Relaxed structures: KNa2Au3P2

In KNa2Au3P2, one P atom in 16 was replaced by Ge or As. All runs used one cell of 64 atoms, in which the atoms and the lattice relaxed.

KNa2Au3P2 (R-3m), relaxed in r2SCAN (our DFT code):
{"group": "R-3m", "cell": {"a": 5.89, "c": 18.71}, "sites": [["Au", "9d", 0, 0.5, 0.5], ["K", "3a", 0, 0, 0], ["Na", "6c", 0, 0, 0.4124], ["P", "6c", 0, 0, 0.2581]]}

KNa2Au3P2 (R-3m), relaxed in PBEsol (our DFT code):
{"group": "R-3m", "cell": {"a": 5.833, "c": 18.655}, "sites": [["Au", "9d", 0, 0.5, 0.5], ["K", "3a", 0, 0, 0], ["Na", "6c", 0, 0, 0.4129], ["P", "6c", 0, 0, 0.2586]]}

KNa2Au3P2 (R-3m), relaxed in r2SCAN+D3(BJ)-ATM+SOC (our DFT code):
{"group": "R-3m", "cell": {"a": 5.806, "c": 18.629}, "sites": [["Au", "9d", 0, 0.5, 0.5], ["K", "3a", 0, 0, 0], ["Na", "6c", 0, 0, 0.4132], ["P", "6c", 0, 0, 0.2594]]}

KNa2Au3P2 (R-3m), relaxed in r2SCANh (our DFT code):
{"group": "R-3m", "cell": {"a": 5.891, "c": 18.699}, "sites": [["Au", "9d", 0, 0.5, 0.5], ["K", "3a", 0, 0, 0], ["Na", "6c", 0, 0, 0.4119], ["P", "6c", 0, 0, 0.2577]]}

Ge substituting for P in KNa2Au3P2 (R-3m), 1 in 16, relaxed in r2SCAN (our DFT code):
{"group": "R3m", "cell": {"a": 11.682, "c": 37.839}, "sites": [["Au", "9b", 0.0832, 0.1665, 0.9167], ["Au", "9b", 0.0835, 0.167, 0.4165], ["Au", "9b", 0.1662, 0.0831, 0.0819], ["Au", "9b", 0.1668, 0.0834, 0.5834], ["Au", "18c", 0.0004, 0.2502, 0.75], ["Au", "18c", 0.0833, 0.4166, 0.9168], ["Ge", "3a", 0, 0, 0.1316], ["K", "3a", 0, 0, 0.4999], ["K", "3a", 0, 0, 0.9997], ["K", "9b", 0.0005, 0.5002, 0.5003], ["K", "9b", 0.1675, 0.3351, 0.3333], ["Na", "3a", 0, 0, 0.2089], ["Na", "3a", 0, 0, 0.2946], ["Na", "3a", 0, 0, 0.7053], ["Na", "3a", 0, 0, 0.7936], ["Na", "9b", 0.0011, 0.5006, 0.2061], ["Na", "9b", 0.0027, 0.5014, 0.2936], ["Na", "9b", 0.0034, 0.5017, 0.794], ["Na", "9b", 0.0047, 0.5023, 0.7064], ["P", "3a", 0, 0, 0.371], ["P", "3a", 0, 0, 0.629], ["P", "3a", 0, 0, 0.8709], ["P", "9b", 0.0003, 0.5002, 0.129], ["P", "9b", 0.0004, 0.5002, 0.6292], ["P", "9b", 0.0063, 0.5032, 0.3699], ["P", "9b", 0.1667, 0.3335, 0.2044]]}

Ge substituting for P in KNa2Au3P2 (R-3m), 1 in 16, relaxed in PBEsol (our DFT code):
{"group": "R3m", "cell": {"a": 11.572, "c": 37.704}, "sites": [["Au", "9b", 0.0832, 0.1664, 0.9167], ["Au", "9b", 0.0834, 0.1669, 0.4165], ["Au", "9b", 0.1664, 0.0832, 0.082], ["Au", "9b", 0.1668, 0.0834, 0.5833], ["Au", "18c", 0.0002, 0.25, 0.75], ["Au", "18c", 0.0833, 0.4165, 0.9169], ["Ge", "3a", 0, 0, 0.132], ["K", "3a", 0, 0, 0.4999], ["K", "3a", 0, 0, 0.9999], ["K", "9b", 0.0003, 0.5001, 0.5002], ["K", "9b", 0.1677, 0.3355, 0.3333], ["Na", "3a", 0, 0, 0.2091], ["Na", "3a", 0, 0, 0.2944], ["Na", "3a", 0, 0, 0.7056], ["Na", "3a", 0, 0, 0.7934], ["Na", "9b", 0.0009, 0.5005, 0.2063], ["Na", "9b", 0.0023, 0.5011, 0.2934], ["Na", "9b", 0.0035, 0.5018, 0.7936], ["Na", "9b", 0.0042, 0.5021, 0.7066], ["P", "3a", 0, 0, 0.3707], ["P", "3a", 0, 0, 0.6292], ["P", "3a", 0, 0, 0.8706], ["P", "9b", 0.0004, 0.5002, 0.8708], ["P", "9b", 0.0005, 0.5003, 0.1293], ["P", "9b", 0.0006, 0.5003, 0.6295], ["P", "9b", 0.0065, 0.5032, 0.3697]]}

Ge substituting for P in KNa2Au3P2 (R-3m), 1 in 16, relaxed in r2SCAN+D3(BJ)-ATM+SOC (our DFT code):
{"group": "R3m", "cell": {"a": 11.531, "c": 37.618}, "sites": [["Au", "9b", 0.0833, 0.1665, 0.9167], ["Au", "9b", 0.0834, 0.1668, 0.4166], ["Au", "9b", 0.1664, 0.0832, 0.0822], ["Au", "9b", 0.1667, 0.0834, 0.5834], ["Au", "18c", 0.0002, 0.25, 0.7499], ["Au", "18c", 0.0832, 0.4165, 0.9168], ["Ge", "3a", 0, 0, 0.1323], ["K", "3a", 0, 0, 0.4999], ["K", "3a", 0, 0, 0], ["K", "9b", 0.0005, 0.5003, 0.5001], ["K", "9b", 0.1675, 0.335, 0.3334], ["Na", "3a", 0, 0, 0.2092], ["Na", "3a", 0, 0, 0.2943], ["Na", "3a", 0, 0, 0.7058], ["Na", "3a", 0, 0, 0.7932], ["Na", "9b", 0.0009, 0.5004, 0.2064], ["Na", "9b", 0.0021, 0.501, 0.2933], ["Na", "9b", 0.0031, 0.5015, 0.7935], ["Na", "9b", 0.0041, 0.5021, 0.7068], ["P", "3a", 0, 0, 0.3704], ["P", "3a", 0, 0, 0.6296], ["P", "3a", 0, 0, 0.8703], ["P", "9b", 0.0001, 0.5001, 0.1296], ["P", "9b", 0.0003, 0.5002, 0.6298], ["P", "9b", 0.0059, 0.503, 0.3693], ["P", "9b", 0.1668, 0.3336, 0.2038]]}

As substituting for P in KNa2Au3P2 (R-3m), 1 in 16, relaxed in r2SCAN (our DFT code):
{"group": "R3m", "cell": {"a": 11.777, "c": 37.517}, "sites": [["As", "3a", 0, 0, 0.8685], ["Au", "9b", 0.0832, 0.1663, 0.9184], ["Au", "9b", 0.0832, 0.1663, 0.4164], ["Au", "9b", 0.1669, 0.0834, 0.0834], ["Au", "9b", 0.1669, 0.0834, 0.5832], ["Au", "18c", 0.0833, 0.4164, 0.4166], ["Au", "18c", 0.0837, 0.4169, 0.9168], ["K", "3a", 0, 0, 0.0007], ["K", "3a", 0, 0, 0.4999], ["K", "9b", 0.0005, 0.5002, 0], ["K", "9b", 0.1668, 0.3336, 0.8333], ["Na", "3a", 0, 0, 0.2061], ["Na", "3a", 0, 0, 0.2937], ["Na", "3a", 0, 0, 0.7053], ["Na", "3a", 0, 0, 0.7909], ["Na", "9b", 0.1667, 0.3334, 0.6272], ["Na", "9b", 0.1669, 0.3337, 0.1272], ["Na", "9b", 0.1669, 0.3338, 0.5395], ["Na", "9b", 0.1671, 0.3342, 0.0398], ["P", "3a", 0, 0, 0.129], ["P", "3a", 0, 0, 0.3706], ["P", "3a", 0, 0, 0.6287], ["P", "9b", 0.0001, 0.5001, 0.3711], ["P", "9b", 0.0008, 0.5004, 0.8711], ["P", "9b", 0.0012, 0.5006, 0.1288], ["P", "9b", 0.1675, 0.3351, 0.9628]]}

As substituting for P in KNa2Au3P2 (R-3m), 1 in 16, relaxed in PBEsol (our DFT code):
{"group": "R3m", "cell": {"a": 11.662, "c": 37.411}, "sites": [["As", "3a", 0, 0, 0.8682], ["Au", "9b", 0.0831, 0.1662, 0.9183], ["Au", "9b", 0.0832, 0.1664, 0.4165], ["Au", "9b", 0.1668, 0.0834, 0.0835], ["Au", "9b", 0.1669, 0.0834, 0.5832], ["Au", "18c", 0.0832, 0.4164, 0.4166], ["Au", "18c", 0.0836, 0.4168, 0.9168], ["K", "3a", 0, 0, 0.0007], ["K", "3a", 0, 0, 0.4999], ["K", "9b", 0.0006, 0.5003, 0], ["K", "9b", 0.1668, 0.3336, 0.8333], ["Na", "3a", 0, 0, 0.2064], ["Na", "3a", 0, 0, 0.2935], ["Na", "3a", 0, 0, 0.7055], ["Na", "3a", 0, 0, 0.7906], ["Na", "9b", 0, 0.5, 0.2937], ["Na", "9b", 0.1668, 0.3336, 0.5397], ["Na", "9b", 0.1668, 0.3337, 0.127], ["Na", "9b", 0.167, 0.334, 0.04], ["P", "3a", 0, 0, 0.1292], ["P", "3a", 0, 0, 0.3705], ["P", "3a", 0, 0, 0.6289], ["P", "9b", 0.0008, 0.5004, 0.1291], ["P", "9b", 0.0009, 0.5005, 0.8708], ["P", "9b", 0.1667, 0.3334, 0.7041], ["P", "9b", 0.1675, 0.3351, 0.963]]}

As substituting for P in KNa2Au3P2 (R-3m), 1 in 16, relaxed in r2SCAN+D3(BJ)-ATM+SOC (our DFT code):
{"group": "R3m", "cell": {"a": 11.61, "c": 37.354}, "sites": [["As", "3a", 0, 0, 0.1322], ["Au", "9b", 0.0834, 0.1668, 0.9166], ["Au", "9b", 0.0834, 0.1669, 0.4168], ["Au", "9b", 0.1662, 0.0831, 0.0816], ["Au", "9b", 0.1664, 0.0832, 0.5836], ["Au", "18c", 0.0001, 0.2502, 0.2501], ["Au", "18c", 0.0002, 0.2499, 0.7499], ["K", "3a", 0, 0, 0.5001], ["K", "3a", 0, 0, 0.9993], ["K", "9b", 0.0004, 0.5002, 0.5], ["K", "9b", 0.167, 0.3339, 0.3333], ["Na", "3a", 0, 0, 0.2094], ["Na", "3a", 0, 0, 0.2942], ["Na", "3a", 0, 0, 0.7067], ["Na", "3a", 0, 0, 0.7934], ["Na", "9b", 0.0003, 0.5001, 0.7934], ["Na", "9b", 0.0004, 0.5002, 0.2065], ["Na", "9b", 0.0004, 0.5002, 0.2932], ["Na", "9b", 0.1668, 0.3335, 0.0398], ["P", "3a", 0, 0, 0.3707], ["P", "3a", 0, 0, 0.6299], ["P", "3a", 0, 0, 0.8704], ["P", "9b", 0, 0.5, 0.6296], ["P", "9b", 0.0018, 0.5009, 0.3699], ["P", "9b", 0.1671, 0.3341, 0.4629], ["P", "9b", 0.1671, 0.3343, 0.2039]]}

As substituting for P in KNa2Au3P2 (R-3m), 1 in 16, relaxed in r2SCANh (our DFT code):
{"group": "R3m", "cell": {"a": 11.779, "c": 37.494}, "sites": [["As", "3a", 0, 0, 0.1313], ["Au", "9b", 0.0834, 0.1668, 0.9166], ["Au", "9b", 0.0834, 0.1669, 0.4168], ["Au", "9b", 0.1664, 0.0832, 0.5836], ["Au", "9b", 0.1665, 0.0832, 0.0817], ["Au", "18c", 0.0001, 0.2498, 0.7499], ["Au", "18c", 0.0002, 0.2502, 0.2501], ["K", "3a", 0, 0, 0.5001], ["K", "3a", 0, 0, 0.9993], ["K", "9b", 0.0003, 0.5001, 0.5], ["K", "9b", 0.1669, 0.3339, 0.3333], ["Na", "3a", 0, 0, 0.2088], ["Na", "3a", 0, 0, 0.2949], ["Na", "3a", 0, 0, 0.706], ["Na", "3a", 0, 0, 0.7941], ["Na", "9b", 0.0001, 0.5, 0.7059], ["Na", "9b", 0.0003, 0.5002, 0.7941], ["Na", "9b", 0.0004, 0.5002, 0.2058], ["Na", "9b", 0.0008, 0.5004, 0.2938], ["P", "3a", 0, 0, 0.3715], ["P", "3a", 0, 0, 0.6291], ["P", "3a", 0, 0, 0.8712], ["P", "9b", 0.0017, 0.5008, 0.3708], ["P", "9b", 0.1667, 0.3334, 0.9621], ["P", "9b", 0.1671, 0.3341, 0.462], ["P", "9b", 0.1672, 0.3343, 0.2047]]}

As substituting for P in KNa2Au3P2 (R-3m), 1 in 16, relaxed in HSE06 (VASP):
{"group": "R3m", "cell": {"a": 11.86, "c": 37.611}, "sites": [["As", "3a", 0, 0, 0.1308], ["Au", "9b", 0.0834, 0.1668, 0.9166], ["Au", "9b", 0.0834, 0.1669, 0.4168], ["Au", "9b", 0.1664, 0.0832, 0.5835], ["Au", "9b", 0.1667, 0.0834, 0.0818], ["Au", "18c", 0.0001, 0.2497, 0.7498], ["Au", "18c", 0.0002, 0.2503, 0.2501], ["K", "3a", 0, 0, 0.5001], ["K", "3a", 0, 0, 0.9994], ["K", "9b", 0, 0.5, 0.5], ["K", "9b", 0.1669, 0.3339, 0.3333], ["Na", "3a", 0, 0, 0.2084], ["Na", "3a", 0, 0, 0.2955], ["Na", "3a", 0, 0, 0.7054], ["Na", "3a", 0, 0, 0.7947], ["Na", "9b", 0.0001, 0.5, 0.7053], ["Na", "9b", 0.0003, 0.5001, 0.2053], ["Na", "9b", 0.0004, 0.5002, 0.7947], ["Na", "9b", 0.0008, 0.5004, 0.2944], ["P", "3a", 0, 0, 0.372], ["P", "3a", 0, 0, 0.6286], ["P", "3a", 0, 0, 0.8717], ["P", "9b", 0.0017, 0.5009, 0.3712], ["P", "9b", 0.1667, 0.3334, 0.9616], ["P", "9b", 0.1671, 0.3341, 0.4616], ["P", "9b", 0.1671, 0.3343, 0.2052]]}
